Relaxed structures: GaAs0.125Sb0.875/AlAs on In0.41Al0.59As(110)

Each layer is strained to the substrate's lattice, and an alloy is one quasirandom cell.

Bulk GaAs0.125Sb0.875, strained in its (110) plane (2 As, 16 Ga and 14 Sb atoms), relaxed in r2SCAN+rVV10:
32
Lattice="8.2562 0 0 0 11.676 0 0 0 8.7636" pbc="T T T"
Ga 4.114 0.062 1.098
Sb 2.048 4.305 1.102
Sb 6.208 4.326 1.115
Ga 4.118 5.839 1.105
Ga 0.01 5.865 1.093
Sb 2.046 10.219 1.113
Sb 6.209 10.219 1.116
Ga 0.014 0.134 1.206
As 0.024 1.472 3.307
Sb 4.119 1.459 3.306
Ga 6.291 2.872 3.295
Sb 0.018 7.241 3.3
Sb 4.108 7.235 3.301
Ga 2.065 8.79 3.286
Ga 6.189 8.756 3.3
Ga 1.982 2.945 3.381
Ga -0.001 0.112 5.374
Ga 4.132 0.027 5.476
As 2.041 4.327 5.459
Sb 6.204 4.329 5.465
Ga 0.091 5.786 5.476
Ga 4.025 5.758 5.463
Sb 2.044 10.215 5.461
Sb 6.215 10.208 5.459
Sb 4.11 1.461 7.649
Ga 2.051 3.019 7.559
Sb 0.015 1.439 7.655
Ga 6.201 2.951 7.668
Sb 0.017 7.243 7.651
Sb 4.11 7.248 7.651
Ga 2.048 8.815 7.67
Ga 6.208 8.788 7.657

Bulk AlAs, strained in its (110) plane (AlAs), relaxed in r2SCAN+rVV10:
{"group": "Imm2", "cell": {"a": 3.944, "b": 4.128, "c": 5.838}, "sites": [["Al", "2a", 0, 0, 0.2528], ["As", "2b", 0, 0.5, 0.4972]]}

A superlattice of the two layers (32 Al, 36 As, 32 Ga and 28 Sb atoms), relaxed in r2SCAN:
128
Lattice="8.2562 0 0 0 11.676 0 0 0 33.3045" pbc="T T T"
Ga 4.121 0.113 1.044
Ga 0.004 5.929 1.015
Sb 2.044 4.337 1.125
Sb 6.211 4.346 1.085
Ga 4.123 5.893 1.051
Sb 2.044 10.247 1.088
Sb 6.211 10.247 1.129
Ga 0.008 0.188 1.175
As 0.026 1.518 3.292
Sb 4.117 1.502 3.276
Ga 6.292 2.927 3.293
Sb 0.02 7.275 3.263
Sb 4.106 7.269 3.275
Ga 2.067 8.842 3.279
Ga 6.188 8.797 3.31
Ga 1.983 3.002 3.405
Ga 8.254 0.15 5.36
Ga 4.133 0.07 5.457
As 2.042 4.37 5.478
Sb 6.205 4.371 5.47
Ga 0.092 5.83 5.458
Ga 4.027 5.801 5.452
Sb 6.214 10.245 5.468
Sb 2.045 10.254 5.462
Sb 0.015 1.473 7.646
Sb 4.112 1.497 7.641
Ga 2.051 3.054 7.571
Sb 0.018 7.281 7.643
Sb 4.11 7.288 7.643
Ga 6.202 2.989 7.674
Ga 6.208 8.826 7.664
Ga 2.047 8.856 7.675
Ga 4.116 0.098 9.857
Sb 2.048 4.345 9.876
Sb 6.209 4.367 9.887
Ga 0.012 5.907 9.855
Ga 4.117 5.88 9.862
Sb 2.048 10.253 9.889
Sb 6.21 10.254 9.889
Ga 0.015 0.169 9.96
As 0.024 1.514 12.052
Sb 4.121 1.498 12.065
Ga 6.292 2.915 12.074
Sb 0.019 7.283 12.064
Sb 4.109 7.274 12.058
Ga 2.068 8.834 12.074
Ga 6.189 8.799 12.08
Ga 1.984 2.984 12.156
Ga 8.255 0.17 14.116
Ga 4.133 0.086 14.245
As 2.041 4.363 14.245
Ga 0.093 5.836 14.243
Ga 4.027 5.797 14.214
Sb 6.216 10.253 14.246
Sb 6.207 4.362 14.262
Sb 2.043 10.261 14.259
Sb 0.016 1.477 16.395
Sb 4.11 1.489 16.442
Ga 2.058 3.087 16.377
Sb 0.022 7.262 16.441
Sb 4.109 7.267 16.401
Ga 6.196 3.019 16.507
Ga 6.202 8.824 16.451
Ga 2.057 8.864 16.489
As 2.066 4.366 18.506
As 6.19 10.196 18.51
Al 0.005 11.581 18.549
As 6.189 4.375 18.558
Al 0.004 5.739 18.598
Al 4.123 5.751 18.578
As 2.065 10.201 18.551
Al 4.122 11.586 18.574
As 4.129 1.436 20.506
As 8.253 1.435 20.487
Al 2.064 2.847 20.458
Al 6.19 2.85 20.489
As 4.129 7.284 20.506
As 8.253 7.285 20.513
Al 2.063 8.689 20.494
Al 6.191 8.698 20.477
As 2.063 4.354 22.433
As 6.192 10.198 22.448
As 6.192 4.357 22.454
Al 4.128 5.783 22.465
Al 8.255 5.783 22.468
As 2.063 10.198 22.455
Al 0 11.624 22.462
Al 4.127 11.622 22.47
As -0.001 1.442 24.436
As 4.127 1.443 24.435
Al 2.063 2.87 24.418
Al 6.191 2.868 24.427
As 0 7.279 24.435
As 4.127 7.279 24.435
Al 2.063 8.707 24.427
Al 6.192 8.707 24.424
As 2.063 4.359 26.394
As 6.192 4.36 26.395
Al -0.001 5.786 26.403
Al 4.127 5.786 26.407
As 2.063 10.201 26.396
As 6.192 10.2 26.395
Al 0 11.629 26.413
Al 4.127 11.627 26.404
As 0 1.438 28.399
As 4.127 1.441 28.378
Al 2.064 2.869 28.37
Al 6.191 2.867 28.364
As 0 7.277 28.374
As 4.127 7.278 28.381
Al 2.063 8.702 28.36
Al 6.192 8.702 28.363
As 2.065 4.364 30.34
As 6.19 4.366 30.322
Al 8.255 5.773 30.34
As 2.065 10.195 30.322
As 6.19 10.195 30.328
Al 4.128 11.606 30.34
Al 4.128 5.783 30.356
Al -0.001 11.603 30.371
Al 6.196 2.819 32.237
As 4.13 1.445 32.279
As 8.253 1.438 32.33
Al 2.059 2.812 32.26
As 4.13 7.29 32.317
As 8.254 7.293 32.278
Al 2.058 8.671 32.255
Al 6.199 8.682 32.273
